Relaxed point defects in Ba2YBiO6 (R-3)

Each is one defect in a periodic cell, named by the atoms that it adds and removes. Nearby atoms may have rearranged, and its site needn't be the most stable one. Unless it was free, the lattice is the bulk crystal's, which may come from another functional.

Bi in place of one Ba atom (Ba11Bi7O36Y6, charge +3), loosely relaxed in r2SCAN:
60
Lattice="0 3.5164 9.8781 0 10.5491 0 -9.1358 5.2745 0" pbc="T T T"
Y -6.085 10.554 0.015
Y -0.011 10.555 0.032
Y -3.052 5.259 0.112
O -8.895 7.186 1.084
O -1.783 9.805 1.077
Ba -3.036 12.245 1.139
O -7.62 14.629 1.064
Ba -6.152 7.055 1.152
O -4.675 9.355 1.234
O -7.857 9.94 1.212
Ba -9.103 12.35 1.23
O -5.758 12.375 1.233
O -1.724 4.044 1.5
O -4.773 4.727 1.482
O -2.655 7.036 1.478
Bi -9.069 8.743 2.448
Bi -6.18 14.031 2.449
Bi -3.035 8.877 2.45
O -7.367 8.204 3.528
O -3.399 10.622 3.535
O -7.501 12.837 3.538
Ba -3.04 5.276 3.737
O -1.131 8.788 3.73
Ba -6.079 10.556 3.68
O -0.948 12.416 3.749
O -7.055 15.717 3.727
O -0.301 5.081 3.791
O -4.241 7.759 3.797
O -4.613 13.553 3.807
Bi -0.004 10.55 4.383
Y -6.087 7.078 4.894
Y -9.101 12.279 4.914
Y -3.083 12.295 4.895
O -1.516 10.962 5.982
O -8.765 14.299 5.988
O -8.015 16.908 5.967
O -2.758 14.107 6.126
O -4.691 5.903 6.153
O -1.704 6.422 6.156
O -5.97 8.804 6.214
Ba -9.111 8.889 6.245
O -7.646 11.326 6.209
O -4.621 11.504 6.224
Ba -6.018 13.991 6.236
Ba -3.163 8.759 6.261
Bi -3.048 5.286 7.376
Bi -6.082 10.543 7.426
Bi -0.012 10.544 7.507
O -1.437 4.624 8.545
O -0.296 12.308 8.502
O -7.477 15.221 8.531
O -1.367 9.442 8.625
O -7.498 9.533 8.586
O -6.267 12.269 8.603
O -4.407 14.755 8.568
O -3.269 6.987 8.654
Ba -6.04 7.071 8.676
O -4.513 9.829 8.676
Ba -9.122 12.24 8.668
Ba -3.104 12.338 8.676

Bi in place of one Ba atom (Ba11Bi7O36Y6, charge +1), loosely relaxed in r2SCAN:
60
Lattice="0 3.5164 9.8781 0 10.5491 0 -9.1358 5.2745 0" pbc="T T T"
Y -3.04 5.272 0.045
Y -0.006 10.548 0.048
Y -6.098 10.557 0.018
O -8.871 7.171 1.132
O -1.752 9.803 1.142
O -7.619 14.652 1.115
Ba -6.114 7.03 1.23
O -4.654 9.383 1.236
Ba -3.035 12.276 1.223
O -1.644 4.122 1.344
O -4.724 4.617 1.339
O -7.823 9.917 1.254
Ba -9.117 12.338 1.283
O -5.795 12.36 1.266
O -2.734 7.047 1.359
Bi -9.119 8.762 2.479
Bi -3.028 8.82 2.479
Bi -6.129 14.067 2.473
O -7.442 8.199 3.601
O -3.372 10.564 3.591
O -7.489 12.92 3.586
O -1.185 2.255 3.739
O -6.549 5.181 3.726
O -0.299 5.189 3.718
Ba -3.066 5.272 3.701
O -4.349 7.722 3.721
Ba -6.094 10.559 3.681
O -4.531 13.464 3.736
O -1.38 8.391 3.76
Bi -0.028 10.543 4.286
Y -6.091 7.043 4.903
Y -9.134 12.3 4.921
Y -3.055 12.305 4.906
O -1.51 11.013 5.971
O -8.791 14.278 5.994
O -7.978 16.883 5.963
O -4.662 5.922 6.193
O -1.677 6.369 6.21
O -5.911 8.807 6.233
Ba -3.115 8.759 6.188
Ba -9.131 8.872 6.195
O -7.648 11.28 6.191
O -4.649 11.546 6.241
Ba -6.028 14.022 6.18
O -2.789 14.104 6.184
Bi -3.047 5.276 7.405
Bi -6.092 10.549 7.422
Bi -0.006 10.551 7.445
O -0.297 12.304 8.5
O -7.494 15.232 8.545
O -1.456 4.618 8.609
O -3.283 6.987 8.632
O -1.361 9.449 8.566
O -7.5 9.515 8.588
O -6.319 12.271 8.616
O -4.416 14.758 8.601
Ba -0.001 6.966 8.691
Ba -6.042 7.082 8.703
O -4.525 9.872 8.672
Ba -3.095 12.332 8.698

Bi in place of one Ba atom (Ba11Bi7O36Y6, charge +2, atomic moments summing to 0.8 μB), loosely relaxed in r2SCAN:
60
Lattice="0 3.5164 9.8781 0 10.5491 0 -9.1358 5.2745 0" pbc="T T T"
Y -6.093 10.559 0.009
Y -0.008 10.55 0.041
Y -3.046 5.267 0.069
O -8.902 7.176 1.118
O -1.767 9.796 1.112
O -7.621 14.653 1.108
Ba -6.129 7.038 1.197
O -4.67 9.383 1.244
O -7.843 9.926 1.224
Ba -3.031 12.266 1.182
O -5.78 12.369 1.245
Ba -9.115 12.35 1.25
O -1.679 4.106 1.416
O -4.744 4.66 1.396
O -2.724 7.046 1.394
Bi -9.096 8.76 2.464
Bi -3.038 8.843 2.464
Bi -6.147 14.049 2.463
O -7.403 8.184 3.546
O -3.364 10.591 3.564
O -7.495 12.883 3.56
Ba -3.059 5.271 3.709
O -1.319 8.488 3.749
Ba -6.084 10.553 3.682
O -1.096 2.168 3.778
O -0.291 5.144 3.752
O -4.304 7.741 3.76
O -4.562 13.494 3.761
O -6.717 15.703 3.754
Bi -0.003 10.553 4.308
Y -6.088 7.063 4.903
Y -9.113 12.289 4.925
Y -3.072 12.298 4.91
O -1.514 11.002 5.982
O -8.787 14.289 5.982
O -7.993 16.893 5.959
O -4.676 5.921 6.184
O -1.696 6.387 6.174
O -5.947 8.809 6.223
Ba -3.131 8.766 6.219
Ba -9.121 8.881 6.221
O -7.651 11.302 6.215
O -4.646 11.524 6.229
Ba -6.021 14.007 6.204
O -2.785 14.11 6.155
Bi -3.045 5.281 7.39
Bi -6.087 10.546 7.426
Bi -0.01 10.548 7.464
O -0.288 12.301 8.51
O -7.481 15.224 8.526
O -1.441 4.615 8.569
O -3.273 6.981 8.643
O -1.355 9.445 8.597
O -7.488 9.526 8.607
O -6.294 12.265 8.62
O -4.402 14.755 8.593
Ba -6.045 7.081 8.699
O -4.514 9.847 8.662
Ba -9.134 12.239 8.679
Ba -3.101 12.326 8.689

Bi in place of one Y atom (Ba12Bi7O36Y5, charge +2), loosely relaxed in r2SCAN:
60
Lattice="0 3.5164 9.8781 0 10.5491 0 -9.1358 5.2745 0" pbc="T T T"
Bi -0.001 0 -0.001
Y -3.048 5.273 0.001
O -1.567 4.152 1.228
O -8.835 6.988 1.214
Ba -6.066 7.052 1.242
O -2.806 7.108 1.244
O -4.592 9.475 1.243
O -1.614 9.935 1.235
Ba -9.132 12.273 1.241
Ba -3.069 12.319 1.237
O -7.778 14.705 1.191
O -4.743 4.562 1.252
O -7.761 9.79 1.25
O -5.901 12.375 1.253
Bi -0.005 3.52 2.473
Bi -3.05 8.785 2.479
Bi -6.087 14.067 2.475
O -1.372 2.445 3.631
O -6.362 5.231 3.645
O -7.476 13.028 3.647
O -0.238 5.228 3.668
Ba -3.048 5.281 3.72
O -4.428 7.745 3.67
O -7.564 8.109 3.658
O -1.46 8.137 3.67
Ba -6.093 10.543 3.704
O -3.248 10.503 3.656
Ba -0.015 10.547 3.716
O -4.505 13.418 3.69
Y -6.097 7.027 4.939
Y -0.002 7.032 4.94
Y -3.043 12.31 4.939
O -4.634 5.919 6.186
O -1.666 6.31 6.229
Ba -9.126 8.791 6.166
O -5.89 8.835 6.221
Ba -3.044 8.794 6.173
O -7.678 11.2 6.206
O -1.574 11.229 6.219
O -4.712 11.592 6.207
O -8.9 14.111 6.209
Ba -6.092 14.058 6.159
O -2.779 14.107 6.231
O -7.766 16.893 6.246
Bi -3.052 5.271 7.403
Bi -6.09 10.552 7.399
Bi -9.134 15.818 7.404
Ba -6.07 7.019 8.64
O -3.238 6.963 8.625
Ba -0.008 7.062 8.638
O -7.522 9.404 8.644
O -1.377 9.549 8.628
O -4.546 9.862 8.634
O -6.333 12.231 8.632
Ba -3.075 12.285 8.634
O -4.396 14.776 8.626
O -1.359 4.631 8.682
O -0.303 12.355 8.658
O -7.572 15.186 8.65
Y -6.09 14.064 9.876

Bi in place of one Y atom (Ba12Bi7O36Y5, charge +1, atomic moments summing to 1 μB), loosely relaxed in r2SCAN:
60
Lattice="0 3.5164 9.8781 0 10.5491 0 -9.1358 5.2745 0" pbc="T T T"
Y -6.091 10.549 0.002
Bi -0.001 10.548 0
O -1.579 4.158 1.233
Ba -6.064 7.04 1.238
Ba -0.004 7.008 1.235
O -2.797 7.097 1.249
O -4.621 9.445 1.247
Ba -3.059 12.321 1.239
O -7.72 14.673 1.223
O -4.729 4.566 1.263
O -8.833 7.049 1.252
O -7.762 9.836 1.27
O -1.671 9.91 1.273
O -5.853 12.362 1.265
Bi -0.004 3.524 2.475
Bi -3.055 8.783 2.482
Bi -6.084 14.063 2.484
O -1.372 2.446 3.647
O -6.364 5.232 3.657
O -0.259 5.232 3.669
Ba -3.056 5.277 3.725
O -4.427 7.721 3.658
O -7.56 8.144 3.693
O -1.458 8.144 3.682
Ba -6.091 10.55 3.712
O -3.289 10.496 3.677
Ba -0.01 10.544 3.71
O -7.458 13.002 3.664
O -4.496 13.426 3.694
Y -6.096 7.029 4.939
Y -0.002 7.031 4.939
Y -3.043 12.309 4.939
O -4.644 5.912 6.183
O -1.682 6.336 6.213
Ba -9.128 8.793 6.167
O -5.85 8.842 6.2
Ba -3.049 8.788 6.165
O -7.681 11.194 6.195
O -1.579 11.193 6.183
O -4.712 11.617 6.219
O -8.881 14.106 6.208
Ba -6.084 14.061 6.153
O -2.776 14.106 6.22
O -7.767 16.891 6.23
Bi -3.056 5.275 7.393
Bi 0.001 10.539 7.402
Bi -6.084 10.554 7.395
Ba -6.08 7.017 8.639
O -3.285 6.976 8.613
Ba 0.001 7.055 8.644
O -7.468 9.429 8.605
O -1.377 9.502 8.607
O -4.517 9.893 8.63
O -6.342 12.242 8.628
Ba -3.075 12.297 8.639
O -0.306 12.291 8.623
O -4.409 14.772 8.615
O -7.56 15.181 8.644
O -1.417 4.665 8.651
Y -3.048 8.79 9.876
